Relaxed surfaces of Ti2P (Pnnm)

Miller indices refer to the conventional cell with roughly a = 11.6 Å, b = 14.2 Å, c = 3.4 Å. A slab's termination, or an adsorbate's site, needn't be the most stable one. Unless it was free, the lattice is the bulk crystal's, which may come from another functional.

A (100) slab (12 P and 24 Ti atoms), relaxed in r2SCAN:
36
Lattice="3.4216 0 0 0 13.9747 0 0 0 26.288" pbc="T T F"
P 1.711 12.748 7.522
P 1.711 2.097 8.16
Ti 0 11.185 8.205
Ti 0 0.333 8.501
Ti 0 8.136 9.039
Ti 0 3.442 9.221
Ti 1.711 5.9 9.255
P 1.711 9.919 9.541
Ti 1.711 12.494 10.051
Ti 1.711 1.471 10.652
P 1.711 4.043 10.946
Ti 1.711 8.028 11.201
Ti 0 10.413 11.352
Ti 0 5.827 11.527
Ti 0 13.697 12.153
Ti 0 2.902 12.44
P 1.711 11.873 12.455
P 0 8.251 13.001
P 1.711 1.264 13.287
P 0 4.886 13.833
Ti 1.711 9.889 13.848
Ti 1.711 6.709 14.135
Ti 1.711 12.814 14.761
Ti 1.711 3.426 14.936
Ti 0 1.04 15.087
P 0 11.031 15.342
Ti 0 8.459 15.637
Ti 0 5.507 16.237
P 0 2.931 16.747
Ti 0 12.888 17.033
Ti 1.711 10.429 17.067
Ti 1.711 1.148 17.249
Ti 1.711 7.32 17.787
Ti 1.711 4.197 18.083
P 0 9.084 18.128
P 0 5.761 18.766

A (110) slab (24 P and 48 Ti atoms), relaxed in r2SCAN with the first 35 atoms held:
72
Lattice="3.4216 0 0 0 18.0502 0 0 0 31.7438" pbc="T T F"
P 0 13.295 11.725
Ti 0 10.833 11.853
Ti 0 3.629 12.267
P 0 1.167 12.395
Ti 1.711 5.867 12.759
Ti 0 15.3 13.257
Ti 1.711 17.602 13.252
P 1.711 10.07 13.533
Ti 1.711 12.78 13.45
Ti 0 8.132 13.616
P 1.711 3.681 14.129
Ti 0 1.88 14.748
P 1.711 6.97 15.029
Ti 0 11.027 15.052
P 0 13.522 15.128
P 0 17.135 15.136
Ti 0 5.177 15.191
Ti 1.711 15.337 15.549
Ti 1.711 9.135 16.195
Ti 1.711 0.383 16.375
Ti 1.711 3.259 16.59
Ti 1.711 12.558 16.77
Ti 1.711 6.355 17.416
P 0 4.557 17.829
P 0 8.171 17.837
Ti 0 16.515 17.774
Ti 0 10.666 17.913
P 1.711 14.722 17.936
Ti 0 1.763 18.217
P 1.711 18.012 18.836
Ti 0 13.561 19.349
P 1.711 11.622 19.432
Ti 1.711 8.913 19.515
Ti 1.711 4.091 19.713
Ti 0 6.392 19.708
Ti 1.711 2.029 7.512
Ti 1.711 11.335 7.586
Ti 1.711 14.117 7.769
Ti 1.711 5.236 8.113
Ti 1.711 17.165 8.634
P 0 0.909 8.912
Ti 0 9.354 8.944
P 1.711 7.498 8.989
Ti 0 3.426 9.093
P 0 15.341 9.06
Ti 0 12.634 9.359
P 1.711 10.818 10.003
Ti 0 6.349 10.448
Ti 1.711 1.633 10.628
P 1.711 4.397 10.61
Ti 0 17.23 10.834
Ti 1.711 14.912 10.892
Ti 1.711 8.592 11.308
Ti 1.711 15.831 20.225
P 0 2.47 20.585
Ti 0 0.03 20.695
Ti 0 10.83 21.134
P 0 8.386 21.208
Ti 1.711 13.049 21.634
Ti 0 4.506 22.079
Ti 1.711 6.765 22.089
Ti 1.711 1.964 22.372
P 1.711 17.363 22.387
Ti 0 15.374 22.49
P 1.711 10.797 23.148
Ti 0 8.974 23.468
Ti 0 12.512 23.84
Ti 0 0.296 23.862
P 0 6.41 23.914
P 1.711 14.235 23.913
P 0 2.761 24.046
Ti 1.711 4.593 24.257

A (031) slab (48 P and 96 Ti atoms), relaxed in r2SCAN:
144
Lattice="11.4245 0 0 0 17.3395 0 0 0 26.4406" pbc="T T F"
P 10.952 0.109 7.357
P 6.185 8.779 7.357
Ti 7.694 7.048 8.134
Ti 9.443 15.718 8.134
Ti 0.916 1.768 8.439
P 8.595 4.758 8.445
Ti 4.796 10.438 8.439
P 8.542 13.428 8.445
Ti 1.196 4.6 8.551
Ti 4.575 7.465 8.591
Ti 4.517 13.27 8.551
Ti 1.137 16.134 8.591
Ti 6.018 4.799 8.736
P 3.583 5.225 8.735
Ti 11.118 13.469 8.736
P 2.13 13.895 8.735
Ti 7.601 2.425 9.048
P 9.402 8.588 8.986
Ti 9.536 11.095 9.048
P 7.735 17.258 8.986
Ti 3.844 2.863 9.415
Ti 1.868 11.533 9.415
Ti 5.384 0.359 9.613
P 2.816 0.529 9.551
Ti 10.401 3.453 9.613
Ti 0.329 9.028 9.613
P 2.896 9.198 9.551
Ti 6.735 12.123 9.613
Ti 10.281 6.35 9.74
Ti 6.855 15.02 9.74
Ti 10.095 0.631 9.753
Ti 7.042 9.301 9.753
Ti 2.135 6.824 10.164
P 6.347 6.88 10.158
Ti 3.577 15.494 10.164
P 10.79 15.55 10.158
Ti 7.821 4.949 10.85
P 0.6 4.974 10.837
P 5.112 13.644 10.837
Ti 9.316 13.618 10.85
Ti 1.262 2.516 11.117
Ti 4.45 11.185 11.117
P 8.674 2.611 11.223
Ti 4.544 5.471 11.186
Ti 4.689 8.406 11.218
P 8.462 11.28 11.223
Ti 1.169 14.141 11.186
Ti 1.023 17.076 11.218
Ti 5.996 2.769 11.307
Ti 11.141 11.438 11.307
Ti 7.51 0.345 11.615
Ti 9.626 9.014 11.615
P 3.534 3.259 11.756
P 2.178 11.929 11.756
Ti 3.89 0.782 11.977
P 9.285 6.566 11.993
Ti 1.822 9.452 11.977
P 7.852 15.236 11.993
Ti 0.308 7.044 12.325
Ti 5.404 15.714 12.325
Ti 10.432 1.395 12.454
Ti 10.287 4.328 12.474
P 2.933 7.202 12.488
Ti 6.704 10.065 12.454
Ti 6.849 12.998 12.474
P 2.78 15.871 12.488
Ti 7.008 7.3 12.561
Ti 10.129 15.97 12.561
Ti 2.076 4.867 12.889
P 6.327 4.851 12.867
Ti 3.636 13.537 12.889
P 10.809 13.521 12.867
P 0.615 2.929 13.574
Ti 7.788 2.912 13.552
P 5.097 11.598 13.574
Ti 9.348 11.582 13.552
Ti 1.296 0.479 13.879
Ti 4.417 9.149 13.879
P 8.645 0.578 13.952
Ti 4.575 3.452 13.967
Ti 4.72 6.385 13.986
P 8.492 9.247 13.952
Ti 1.137 12.121 13.967
Ti 0.992 15.054 13.986
Ti 6.02 0.735 14.116
Ti 11.116 9.405 14.116
P 3.572 1.213 14.447
P 2.14 9.883 14.447
Ti 9.603 6.997 14.464
Ti 7.534 15.667 14.464
P 9.246 4.52 14.685
P 7.89 13.19 14.685
Ti 1.798 7.435 14.825
Ti 3.914 16.105 14.825
Ti 0.284 5.011 15.133
Ti 5.428 13.681 15.133
P 2.962 5.169 15.218
Ti 6.735 8.043 15.222
P 2.75 13.839 15.218
Ti 10.401 16.712 15.222
Ti 10.256 2.308 15.255
Ti 6.974 5.264 15.323
Ti 6.881 10.978 15.255
Ti 10.162 13.934 15.323
Ti 2.108 2.831 15.591
P 6.313 2.806 15.603
Ti 3.604 11.501 15.591
P 10.824 11.475 15.603
P 0.635 0.899 16.282
Ti 7.847 0.956 16.277
P 5.077 9.569 16.282
Ti 9.289 9.625 16.277
Ti 4.569 1.429 16.7
Ti 4.383 7.148 16.687
Ti 1.143 10.099 16.7
Ti 1.33 15.818 16.687
Ti 4.689 4.326 16.828
Ti 11.096 7.421 16.828
Ti 1.023 12.996 16.828
Ti 6.041 16.09 16.828
P 8.528 7.251 16.889
P 8.608 15.92 16.889
Ti 9.556 4.916 17.025
Ti 7.58 13.586 17.025
Ti 1.888 5.354 17.393
Ti 3.824 14.024 17.393
P 2.023 7.861 17.454
P 3.69 16.531 17.454
P 9.295 2.555 17.705
Ti 0.306 2.98 17.705
P 7.842 11.224 17.705
Ti 5.406 11.65 17.705
Ti 10.288 0.315 17.849
Ti 6.849 8.984 17.849
Ti 6.908 3.179 17.889
Ti 10.229 11.849 17.889
P 2.883 3.021 17.995
Ti 6.628 6.011 18.002
P 2.83 11.691 17.995
Ti 10.508 14.681 18.002
Ti 1.982 0.731 18.306
Ti 3.731 9.401 18.306
P 5.239 7.67 19.084
P 0.473 16.34 19.084

A (010) slab (12 P and 24 Ti atoms), relaxed in r2SCAN with the first 13 atoms held:
36
Lattice="3.4216 0 0 0 11.4245 0 0 0 27.8359" pbc="T T F"
P 0 3.578 11.511
P 1.711 0.645 12.36
Ti 1.711 7.832 12.35
Ti 0 10.301 12.847
Ti 1.711 4.588 13.002
Ti 0 2.12 13.499
P 0 6.357 13.489
P 1.711 9.291 14.337
Ti 1.711 0.322 14.92
P 1.711 2.938 15.152
Ti 1.711 7.018 15.275
Ti 0 4.719 15.373
Ti 0 9.649 16.131
P 0 7.72 7.323
Ti 0 5.438 8.043
Ti 1.711 1.018 8.289
P 0 2.782 8.285
Ti 0 9.902 8.329
Ti 1.711 7.468 9.143
Ti 1.711 3.954 9.715
Ti 1.711 10.455 10.414
Ti 0 1.31 10.544
P 0 8.666 10.703
Ti 0 6.025 10.939
Ti 0 1.776 16.698
Ti 0 6.7 17.518
Ti 1.711 4.366 17.603
P 1.711 8.495 17.638
Ti 1.711 11.085 17.878
P 1.711 2.091 18.5
Ti 0 9.281 19.348
P 0 5.096 19.485
Ti 1.711 6.915 19.712
Ti 0 0.959 19.921
Ti 1.711 3.55 20.375
P 1.711 10.701 20.408

A (120) slab (24 P and 48 Ti atoms), relaxed in r2SCAN with the first 29 atoms held:
72
Lattice="3.4216 0 0 0 26.7837 0 0 0 26.6577" pbc="T T F"
Ti 1.711 10.689 11.16
P 1.711 16.326 11.323
Ti 1.711 25.189 11.256
P 0 3.073 11.409
Ti 1.711 7.493 11.403
Ti 1.711 4.708 12.15
P 0 9.128 12.144
P 1.711 22.659 12.229
Ti 1.711 13.796 12.296
Ti 1.711 1.512 12.392
P 0 26.444 12.595
Ti 1.711 18.436 12.886
Ti 0 20.857 12.947
Ti 0 16.161 13.161
Ti 0 11.48 13.311
Ti 0 24.064 13.347
Ti 0 6.618 13.433
Ti 0 3.359 14.104
Ti 1.711 9.309 14.076
P 0 13.879 14.095
Ti 1.711 26.076 14.463
P 1.711 5.122 14.611
P 1.711 20.227 14.665
P 1.711 1.72 14.849
P 1.711 16.825 14.902
Ti 1.711 22.655 15.051
P 0 8.068 15.418
Ti 1.711 12.638 15.438
Ti 0 18.588 15.409
Ti 0 1.711 7.481
Ti 0 23.664 7.603
P 0 3.992 8.041
Ti 1.711 26.383 8.256
Ti 0 20.376 8.36
P 1.711 22.163 8.522
P 1.711 10.564 8.702
Ti 1.711 16.267 8.678
P 1.711 18.695 8.854
P 1.711 7.111 8.976
Ti 1.711 12.912 9.202
Ti 0 8.871 9.423
Ti 1.711 2.855 9.487
P 0 25.104 9.468
Ti 0 5.585 9.86
Ti 0 0.714 10.231
Ti 0 14.944 10.218
Ti 0 22.828 10.38
Ti 0 18.107 10.574
Ti 1.711 20.55 10.624
P 0 12.549 10.977
Ti 0 15.278 16.126
Ti 0 10.456 16.223
Ti 0 24.706 16.208
Ti 0 5.8 16.315
Ti 0 1.119 16.552
Ti 1.711 3.518 16.65
Ti 1.711 20.453 17.125
P 0 22.358 17.062
P 1.711 26.17 17.232
Ti 1.711 8.158 17.278
P 0 12.771 17.279
Ti 1.711 17.202 17.45
P 0 18.857 17.9
P 1.711 5.703 18.126
Ti 1.711 14.312 18.112
Ti 1.711 23.829 18.227
Ti 1.711 11.213 18.287
P 0 9.404 18.645
Ti 0 3.93 18.745
Ti 1.711 1.454 18.755
Ti 0 25.971 19.016
Ti 0 7.005 19.275

A (130) slab (36 P and 72 Ti atoms), relaxed in r2SCAN:
108
Lattice="3.4216 0 0 0 37.013 0 0 0 27.7662" pbc="T T F"
P 1.711 34.794 7.461
P 0 24.5 7.804
Ti 0 36.408 7.992
Ti 0 5.731 8.133
Ti 1.711 15.222 8.117
P 1.711 7.428 8.171
Ti 0 17.441 8.199
Ti 1.711 22.862 8.395
Ti 0 33.268 8.382
P 0 10.697 8.508
Ti 1.711 30.78 8.693
P 1.711 4.075 8.801
Ti 1.711 25.896 8.87
Ti 1.711 1.62 8.966
Ti 0 13.044 9.013
Ti 1.711 19.774 9.034
Ti 0 28.647 9.374
Ti 0 8.53 9.567
P 0 21.487 9.651
P 0 15.511 9.894
Ti 1.711 35.34 10.031
P 1.711 32.861 10.13
Ti 1.711 10.922 10.299
Ti 1.711 17.252 10.294
Ti 0 23.978 10.333
Ti 1.711 6.119 10.376
Ti 0 3.745 10.616
P 0 26.495 10.58
Ti 0 0.509 10.735
P 1.711 29.545 10.91
Ti 1.711 14.137 11.063
Ti 0 31.355 11.11
Ti 0 19.322 11.218
P 1.711 8.531 11.508
P 0 12.349 11.493
Ti 1.711 22.01 11.475
P 1.711 2.071 11.637
P 0 35.294 11.934
Ti 1.711 25.55 12.181
Ti 0 28.277 12.304
Ti 0 6.87 12.528
Ti 0 10.066 12.498
Ti 0 16.23 12.467
Ti 1.711 33.513 12.492
P 1.711 18.041 12.683
Ti 1.711 4.434 12.846
P 0 21.032 13.007
Ti 1.711 36.762 13.003
Ti 0 23.536 13.346
Ti 1.711 30.394 13.277
Ti 1.711 12.246 13.373
Ti 0 2.227 13.467
P 1.711 14.708 13.455
P 0 32.135 13.725
P 0 26.062 14.041
P 1.711 6.476 14.311
Ti 0 18.957 14.3
Ti 1.711 8.938 14.393
Ti 0 34.661 14.421
Ti 1.711 27.803 14.489
P 0 0.152 14.759
Ti 1.711 21.435 14.763
Ti 1.711 16.75 14.921
P 1.711 3.143 15.084
Ti 0 14.314 15.239
Ti 0 4.954 15.299
Ti 0 11.118 15.268
Ti 1.711 24.684 15.274
Ti 0 29.92 15.462
Ti 1.711 32.647 15.586
P 0 22.903 15.832
P 1.711 19.114 16.129
P 0 8.835 16.274
P 1.711 12.653 16.258
Ti 1.711 36.187 16.291
Ti 0 1.862 16.548
Ti 1.711 7.047 16.703
Ti 0 26.842 16.656
P 1.711 28.653 16.856
Ti 0 20.675 17.031
Ti 0 17.439 17.15
P 0 31.702 17.186
Ti 1.711 15.065 17.39
Ti 0 34.219 17.433
Ti 1.711 3.932 17.472
Ti 1.711 10.263 17.467
P 1.711 25.336 17.637
Ti 1.711 22.857 17.735
P 0 5.673 17.872
P 0 36.71 18.115
Ti 0 12.654 18.199
Ti 0 29.55 18.392
Ti 1.711 1.41 18.732
Ti 0 8.14 18.753
Ti 1.711 19.564 18.801
Ti 1.711 32.301 18.896
P 1.711 17.109 18.965
Ti 1.711 27.417 19.073
P 0 10.487 19.258
Ti 0 24.929 19.384
Ti 1.711 35.335 19.371
Ti 0 3.743 19.567
Ti 1.711 5.962 19.65
P 1.711 13.757 19.596
Ti 0 15.453 19.633
Ti 0 21.789 19.774
P 0 33.697 19.962
P 1.711 23.403 20.305

A (210) slab (24 P and 48 Ti atoms), relaxed in r2SCAN:
72
Lattice="3.4216 0 0 0 30.1942 0 0 0 25.5124" pbc="T T F"
P 1.711 22.713 7.328
Ti 0 24.315 7.887
Ti 1.711 9.406 7.96
P 1.711 19.365 7.99
Ti 1.711 29.493 8.113
Ti 0 21.198 8.313
Ti 0 11.637 8.44
P 0 15.553 8.546
Ti 0 7.223 8.692
Ti 0 17.983 9.07
P 1.711 25.669 9.092
Ti 1.711 13.885 9.193
Ti 0 27.566 9.154
Ti 1.711 5.025 9.36
Ti 1.711 1.821 9.714
P 0 9.473 9.694
P 0 30.179 9.697
Ti 1.711 23.129 9.859
Ti 1.711 20.104 10.395
P 0 3.516 10.457
Ti 1.711 11.07 10.632
P 0 12.877 10.773
Ti 1.711 8.043 10.88
P 1.711 17.558 10.928
Ti 0 15.639 11.038
Ti 0 25.112 10.971
Ti 1.711 29.263 11.294
Ti 0 5.881 11.36
P 0 27.452 11.622
Ti 0 1.306 11.859
Ti 0 22.035 11.868
Ti 1.711 3.718 12.337
Ti 1.711 13.76 12.316
Ti 0 18.694 12.376
P 1.711 23.903 12.386
P 1.711 9.75 12.671
P 1.711 20.476 12.841
P 1.711 6.324 13.127
Ti 0 11.533 13.136
Ti 1.711 16.466 13.196
Ti 1.711 26.508 13.175
Ti 0 8.191 13.644
Ti 0 28.921 13.653
P 0 2.775 13.891
Ti 1.711 0.964 14.218
Ti 0 24.346 14.152
Ti 0 5.114 14.541
Ti 0 14.587 14.474
P 1.711 12.668 14.584
Ti 1.711 22.184 14.632
P 0 17.349 14.739
Ti 1.711 19.157 14.881
Ti 1.711 10.122 15.118
P 0 26.71 15.056
Ti 1.711 7.097 15.653
P 0 0.047 15.815
P 0 20.753 15.819
Ti 1.711 28.405 15.799
Ti 1.711 25.202 16.153
Ti 1.711 16.342 16.32
Ti 0 2.66 16.359
P 1.711 4.557 16.421
Ti 0 12.244 16.443
Ti 0 23.003 16.82
P 0 14.673 16.966
Ti 0 18.589 17.072
Ti 0 9.029 17.2
Ti 1.711 0.733 17.399
P 1.711 10.861 17.523
Ti 0 5.911 17.626
Ti 1.711 20.82 17.552
P 1.711 7.514 18.185

A (320) slab (48 P and 96 Ti atoms), relaxed in r2SCAN:
144
Lattice="3.4216 0 0 0 47.7463 0 0 0 27.5736" pbc="T T F"
Ti 0 21.05 7.379
P 1.711 6.144 7.494
Ti 1.711 13.108 7.537
Ti 1.711 34.033 7.706
Ti 1.711 43.314 7.661
Ti 0 39.051 7.778
P 0 41.489 7.777
Ti 0 45.589 7.797
Ti 0 7.813 7.851
P 0 23.384 7.896
Ti 1.711 0.211 8.102
Ti 1.711 18.95 8.218
P 1.711 31.624 8.388
P 1.711 2.811 8.514
Ti 0 4.775 8.664
Ti 0 11.272 8.741
Ti 1.711 25.091 8.697
P 0 26.911 8.8
Ti 0 29.838 8.83
P 1.711 9.342 8.857
Ti 1.711 15.787 8.886
Ti 0 36.083 8.898
P 0 13.962 9.039
P 1.711 38.011 9.176
Ti 1.711 22.139 9.331
P 0 17.556 9.439
Ti 1.711 40.653 9.437
P 0 47.214 9.633
Ti 0 32.89 9.752
Ti 0 43.198 9.768
Ti 1.711 6.893 9.939
Ti 0 1.871 10.012
P 1.711 34.677 10.047
Ti 0 20.027 10.076
Ti 1.711 27.991 10.132
Ti 1.711 45.466 10.179
Ti 1.711 13.212 10.728
Ti 0 9.03 10.79
Ti 1.711 30.757 10.824
Ti 0 38.676 10.792
Ti 1.711 3.98 10.864
P 1.711 24.038 10.914
Ti 0 15.496 11.072
P 0 11.448 11.189
Ti 0 25.816 11.198
Ti 1.711 17.965 11.286
P 0 41.097 11.278
Ti 1.711 36.599 11.571
P 1.711 1.581 11.841
P 1.711 20.688 11.768
Ti 1.711 42.805 12.023
P 0 44.652 11.959
Ti 0 6.056 12.104
Ti 0 22.607 12.082
Ti 0 47.447 12.096
Ti 0 29 12.193
P 1.711 7.985 12.33
P 0 31.797 12.309
Ti 1.711 33.64 12.261
P 1.711 27.114 12.468
Ti 1.711 39.862 12.74
Ti 1.711 10.634 12.787
P 0 17.179 12.922
P 0 35.354 12.999
Ti 0 2.865 13.143
Ti 0 13.157 13.085
P 1.711 4.653 13.292
Ti 0 19.605 13.267
Ti 1.711 24.688 13.373
Ti 1.711 45.687 13.411
Ti 1.711 15.43 13.518
Ti 0 37.793 13.563
Ti 0 8.617 14.01
Ti 1.711 30.98 14.056
Ti 1.711 0.723 14.163
Ti 1.711 21.722 14.201
Ti 0 26.805 14.307
P 1.711 41.757 14.281
Ti 0 43.545 14.43
Ti 0 33.253 14.488
P 0 11.056 14.574
P 0 29.231 14.652
Ti 1.711 6.548 14.833
Ti 1.711 35.776 14.786
P 1.711 19.296 15.105
P 1.711 38.425 15.244
Ti 1.711 12.77 15.312
P 0 14.613 15.264
Ti 0 17.41 15.381
Ti 0 23.803 15.491
Ti 0 40.354 15.47
Ti 0 46.709 15.478
P 0 1.758 15.614
Ti 1.711 3.605 15.55
P 1.711 44.829 15.732
P 1.711 25.722 15.805
Ti 1.711 9.811 16.003
P 0 5.313 16.296
Ti 1.711 28.445 16.288
Ti 0 20.594 16.375
P 0 34.962 16.385
Ti 0 30.914 16.502
Ti 1.711 15.653 16.749
P 1.711 22.372 16.66
Ti 1.711 42.43 16.71
Ti 0 7.734 16.781
Ti 1.711 33.198 16.846
Ti 0 37.38 16.784
Ti 1.711 0.944 17.395
Ti 1.711 18.419 17.442
P 1.711 11.733 17.527
Ti 0 26.383 17.497
Ti 1.711 39.517 17.634
Ti 0 44.539 17.562
Ti 0 3.212 17.806
Ti 0 13.52 17.822
P 0 46.943 17.94
Ti 1.711 5.757 18.137
P 0 28.854 18.135
Ti 1.711 24.271 18.243
P 1.711 8.399 18.398
P 0 32.448 18.535
Ti 0 10.327 18.675
Ti 0 16.572 18.744
Ti 1.711 30.623 18.688
P 1.711 37.068 18.717
P 0 19.499 18.774
Ti 0 35.138 18.832
Ti 1.711 21.319 18.876
Ti 0 41.635 18.909
P 1.711 43.599 19.059
P 1.711 14.786 19.186
Ti 1.711 27.46 19.355
Ti 1.711 46.199 19.472
P 0 23.026 19.677
Ti 0 38.597 19.723
Ti 0 0.821 19.777
P 0 4.921 19.796
Ti 0 7.359 19.795
Ti 1.711 3.096 19.913
Ti 1.711 12.377 19.867
Ti 1.711 33.302 20.036
P 1.711 40.266 20.079
Ti 0 25.36 20.195

A (230) slab (36 P and 72 Ti atoms), relaxed in r2SCAN:
108
Lattice="3.4216 0 0 0 44.2249 0 0 0 25.7178" pbc="T T F"
Ti 0 40.105 7.608
Ti 1.711 32.701 7.653
Ti 1.711 14.325 7.792
Ti 0 36.752 7.904
Ti 0 0.615 8.088
P 1.711 35.035 8.151
P 1.711 11.833 8.299
P 1.711 38.493 8.32
Ti 0 5.348 8.429
Ti 1.711 7.584 8.412
Ti 1.711 42.669 8.611
P 0 19.224 8.698
Ti 0 10.068 8.808
P 0 2.898 8.86
P 0 15.645 8.897
Ti 0 31.021 8.892
Ti 1.711 23.719 9.063
Ti 1.711 17.519 9.158
P 0 28.531 9.238
Ti 1.711 20.809 9.318
Ti 1.711 26.717 9.322
Ti 0 13.16 9.48
Ti 0 34.146 9.747
P 0 41.254 9.662
P 1.711 5.751 10.141
Ti 1.711 1.554 10.183
P 0 25.081 10.162
P 1.711 32.251 10.2
Ti 1.711 36.595 10.172
Ti 0 38.879 10.252
P 1.711 9.153 10.362
Ti 1.711 29.614 10.719
Ti 0 43.541 10.692
Ti 1.711 15.062 10.85
Ti 0 7.419 10.88
Ti 0 22.525 10.925
Ti 1.711 11.528 11.012
Ti 0 4.114 11.051
Ti 0 19.178 11.223
Ti 0 27.237 11.469
Ti 1.711 41.075 11.452
P 1.711 17.399 11.595
P 1.711 20.86 11.86
Ti 1.711 25.003 12.008
Ti 0 31.861 11.996
P 0 1.51 12.135
Ti 1.711 34.155 12.09
P 1.711 38.449 12.055
Ti 0 13.402 12.361
P 0 29.508 12.548
Ti 0 36.562 12.497
Ti 1.711 5.837 12.646
Ti 1.711 9.062 12.814
P 0 10.927 12.812
P 0 42.174 12.905
Ti 1.711 44.038 12.904
Ti 1.711 3.039 13.071
Ti 0 16.539 13.221
P 0 23.593 13.17
Ti 0 39.698 13.356
P 0 7.366 13.583
Ti 1.711 18.945 13.628
P 1.711 14.651 13.662
Ti 0 21.24 13.722
Ti 1.711 28.098 13.71
P 1.711 32.241 13.857
P 1.711 35.702 14.123
Ti 0 25.863 14.249
Ti 1.711 12.026 14.266
Ti 0 33.923 14.494
Ti 0 4.762 14.667
Ti 1.711 41.573 14.705
Ti 0 1.457 14.838
Ti 0 30.575 14.792
Ti 1.711 38.039 14.868
Ti 0 9.56 15.026
Ti 1.711 23.487 14.999
P 1.711 43.948 15.355
Ti 1.711 7.321 15.535
Ti 0 14.221 15.466
Ti 1.711 16.506 15.546
P 1.711 20.85 15.518
P 1.711 3.125 15.577
P 0 28.02 15.556
Ti 0 18.955 15.971
P 0 11.847 16.055
Ti 0 39.94 16.238
Ti 1.711 26.384 16.396
Ti 1.711 32.292 16.399
P 0 24.57 16.479
Ti 1.711 35.581 16.56
Ti 1.711 29.381 16.654
Ti 0 22.079 16.826
P 0 37.456 16.821
P 0 5.977 16.858
Ti 0 43.033 16.909
P 0 33.877 17.02
Ti 1.711 10.432 17.107
Ti 1.711 1.292 17.306
Ti 0 3.528 17.288
P 1.711 14.607 17.398
P 1.711 41.267 17.419
Ti 0 8.26 17.63
P 1.711 18.066 17.566
Ti 0 16.349 17.814
Ti 1.711 38.776 17.926
Ti 0 12.996 18.109
Ti 1.711 20.4 18.064

A (310) slab (36 P and 72 Ti atoms), relaxed in r2SCAN with the first 39 atoms held:
108
Lattice="3.4216 0 0 0 43.4528 0 0 0 25.5913" pbc="T T F"
Ti 0 8.986 10.893
Ti 1.711 20.989 11.024
Ti 1.711 4.534 11.086
Ti 1.711 1.474 11.253
Ti 1.711 28.471 11.315
Ti 0 40.475 11.446
P 1.711 42.371 11.614
P 0 11.696 11.676
Ti 0 18.736 11.774
Ti 0 23.37 11.874
Ti 1.711 13.507 12.031
Ti 1.711 16.542 12.047
P 1.711 34.42 12.238
P 1.711 30.98 12.342
Ti 1.711 38.445 12.323
Ti 0 6.378 12.447
P 0 27.299 12.681
Ti 1.711 25.474 12.807
Ti 0 36.124 12.82
P 0 20.984 12.859
Ti 0 3.193 12.958
Ti 0 32.784 13.056
Ti 1.711 10.503 13.207
P 0 14.993 13.155
Ti 0 43.306 13.193
P 0 8.679 13.332
Ti 0 29.599 13.566
P 1.711 4.997 13.671
Ti 1.711 40.985 13.69
P 1.711 1.557 13.775
Ti 1.711 19.435 13.966
Ti 1.711 22.471 13.982
Ti 0 12.608 14.139
Ti 0 17.241 14.24
P 0 24.281 14.337
P 1.711 37.059 14.399
Ti 0 38.955 14.567
Ti 1.711 7.506 14.698
Ti 1.711 34.503 14.761
Ti 1.711 34.61 7.505
Ti 1.711 17.917 7.564
Ti 1.711 15.022 7.715
P 1.711 12.511 7.849
Ti 0 10.662 7.864
Ti 0 32.362 7.998
Ti 1.711 42.125 7.966
P 0 25.222 8.163
Ti 0 36.804 8.27
Ti 1.711 26.935 8.435
P 1.711 4.455 8.541
Ti 1.711 30.108 8.473
P 1.711 1.002 8.727
Ti 1.711 8.546 8.658
P 0 40.665 8.72
Ti 0 19.782 8.83
Ti 0 6.061 9.201
P 0 34.493 9.236
Ti 0 2.851 9.342
Ti 1.711 38.969 9.308
Ti 0 16.675 9.362
P 0 28.502 9.412
Ti 0 13.335 9.492
Ti 1.711 24 9.545
P 0 22.123 9.61
Ti 0 43.072 9.915
Ti 1.711 11.028 9.975
P 1.711 18.486 10.035
P 1.711 15.018 10.148
Ti 1.711 32.939 10.265
Ti 1.711 35.982 10.341
Ti 0 26.124 10.521
Ti 0 30.745 10.543
P 1.711 7.097 10.711
P 0 37.747 10.708
Ti 1.711 31.472 14.931
Ti 1.711 14.997 15.032
Ti 0 27.052 15.144
P 1.711 28.91 15.299
P 0 41.676 15.295
Ti 0 5.235 15.467
Ti 0 9.863 15.491
Ti 1.711 0.012 15.705
Ti 1.711 3.02 15.781
P 1.711 17.455 15.931
P 1.711 20.916 16.028
Ti 1.711 25.022 15.964
Ti 0 36.405 16.228
P 0 13.851 16.432
Ti 1.711 11.979 16.482
Ti 0 19.21 16.491
Ti 0 22.695 16.516
P 0 7.498 16.594
Ti 0 33.158 16.706
Ti 1.711 40.415 16.708
Ti 0 29.949 16.811
P 0 1.459 17.019
Ti 0 16.169 17.078
P 0 38.699 17.078
P 1.711 34.952 17.221
Ti 1.711 27.525 17.383
Ti 1.711 5.907 17.509
P 1.711 31.534 17.486
Ti 1.711 9.055 17.577
Ti 0 42.532 17.634
Ti 0 3.704 17.904
P 0 10.76 17.856
P 1.711 23.658 18.058
Ti 0 25.404 18.101
